Relaxed surfaces of AsCu3Se4 (Pmn21)

Miller indices refer to the conventional cell with roughly a = 7.8 Å, b = 6.8 Å, c = 6.5 Å. A slab's termination, or an adsorbate's site, needn't be the most stable one. Unless it was free, the lattice is the bulk crystal's, which may come from another functional.

A (010) slab (4 As, 12 Cu and 16 Se atoms), relaxed in r2SCAN:
32
Lattice="6.46 0 0 0 7.8136 0 0 0 25.5092" pbc="T T F"
Se 4.014 1.972 7.038
Se 4.014 5.842 7.038
Cu 6.179 1.899 7.798
Cu 6.179 5.914 7.798
Se 0.852 3.907 8.025
As 3.282 3.907 8.248
Se 0.969 0 8.309
Cu 3.42 0 8.281
Cu 0.054 3.907 10.299
Se 4.124 3.907 10.525
As 0.05 0 10.556
Se 4.064 0 10.591
Cu 3.225 1.973 11.6
Cu 3.225 5.841 11.6
Se 0.843 2.027 11.653
Se 0.843 5.787 11.653
Se 4.073 1.88 13.857
Cu 6.455 1.934 13.91
Se 4.073 5.934 13.857
Cu 6.455 5.88 13.91
Se 0.834 3.907 14.918
Se 0.894 0 14.984
As 3.28 3.907 14.953
Cu 3.284 0 15.211
Cu 0.19 3.907 17.228
Se 4.199 3.907 17.2
As 0.052 0 17.261
Se 4.082 0 17.485
Cu 2.949 2.008 17.711
Cu 2.949 5.806 17.711
Se 0.784 1.935 18.471
Se 0.784 5.878 18.471

A (010) slab with H added as an adsorbate (4 As, 12 Cu, 1 H and 16 Se atoms), relaxed in r2SCAN with the first 16 atoms held:
33
Lattice="6.46 0 0 0 7.8136 0 0 0 25.5092" pbc="T T F"
Se 4.014 1.972 5.788
Se 4.014 5.842 5.788
Cu 6.179 1.899 6.548
Cu 6.179 5.914 6.548
Se 0.852 3.907 6.775
Cu 3.42 0 7.031
As 3.282 3.907 6.998
Se 0.969 0 7.059
Cu 0.054 3.907 9.049
As 0.05 0 9.306
Se 4.064 0 9.341
Se 4.124 3.907 9.275
Cu 3.225 1.973 10.35
Cu 3.225 5.841 10.35
Se 0.843 2.027 10.403
Se 0.843 5.787 10.403
Se 4.081 2.016 12.592
Se 4.081 5.797 12.592
Cu 0.019 1.95 12.671
Cu 0.019 5.864 12.671
Se 1.006 0 13.656
Se 0.889 3.907 13.694
Cu 3.396 0 13.76
As 3.339 3.907 13.96
As 0.321 0 15.966
Se 4.315 0 15.996
Cu 0.378 3.907 16.037
Cu 3.378 1.95 16.763
Cu 3.378 5.863 16.763
Se 4.589 3.907 17.101
Se 1.127 1.908 17.158
Se 1.127 5.905 17.158
H 5.012 3.907 18.513

A (010) slab with H added as an adsorbate (4 As, 12 Cu, 1 H and 16 Se atoms), relaxed in r2SCAN with the first 16 atoms held:
33
Lattice="6.46 0 0 0 7.8136 0 0 0 25.5092" pbc="T T F"
Se 4.014 1.972 5.788
Se 4.014 5.842 5.788
Cu 6.179 1.899 6.548
Cu 6.179 5.914 6.548
Se 0.852 3.907 6.775
Cu 3.42 0 7.031
As 3.282 3.907 6.998
Se 0.969 0 7.059
Cu 0.054 3.907 9.049
As 0.05 0 9.306
Se 4.064 0 9.341
Se 4.124 3.907 9.275
Cu 3.225 1.973 10.35
Cu 3.225 5.841 10.35
Se 0.843 2.027 10.403
Se 0.843 5.787 10.403
Se 4.055 1.986 12.605
Se 4.055 5.828 12.605
Cu 6.444 1.942 12.658
Cu 6.444 5.871 12.658
Se 0.935 3.907 13.604
Se 0.898 0 13.679
Cu 3.285 0 13.79
As 3.365 3.907 13.965
As 0.027 0 15.952
Cu 0.816 3.907 15.967
Se 3.996 0 16.08
Cu 3.111 1.988 16.907
Cu 3.111 5.825 16.907
Se 0.806 1.892 17.191
Se 0.806 5.922 17.191
H 5.3 3.907 17.345
Se 3.95 3.907 17.942

A (010) slab (4 As, 12 Cu and 16 Se atoms), relaxed in r2SCAN with the first 16 atoms held:
32
Lattice="6.46 0 0 0 7.8136 0 0 0 25.5092" pbc="T T F"
Se 4.014 1.972 5.788
Se 4.014 5.842 5.788
Cu 6.179 1.899 6.548
Cu 6.179 5.914 6.548
Se 0.852 3.907 6.775
Cu 3.42 0 7.031
As 3.282 3.907 6.998
Se 0.969 0 7.059
Cu 0.054 3.907 9.049
As 0.05 0 9.306
Se 4.064 0 9.341
Se 4.124 3.907 9.275
Cu 3.225 1.973 10.35
Cu 3.225 5.841 10.35
Se 0.843 2.027 10.403
Se 0.843 5.787 10.403
Se 4.066 2.016 12.598
Se 4.066 5.798 12.598
Cu 0 1.967 12.661
Cu 0 5.847 12.661
Se 0.998 0 13.592
Se 0.86 3.907 13.712
Cu 3.4 0 13.774
As 3.317 3.907 13.992
As 0.32 0 15.891
Se 4.289 0 16.009
Cu 0.114 3.907 16.045
Cu 3.459 2.091 16.649
Cu 3.459 5.722 16.649
Se 1.175 1.925 17.015
Se 1.175 5.889 17.015
Se 4.626 3.907 17.408
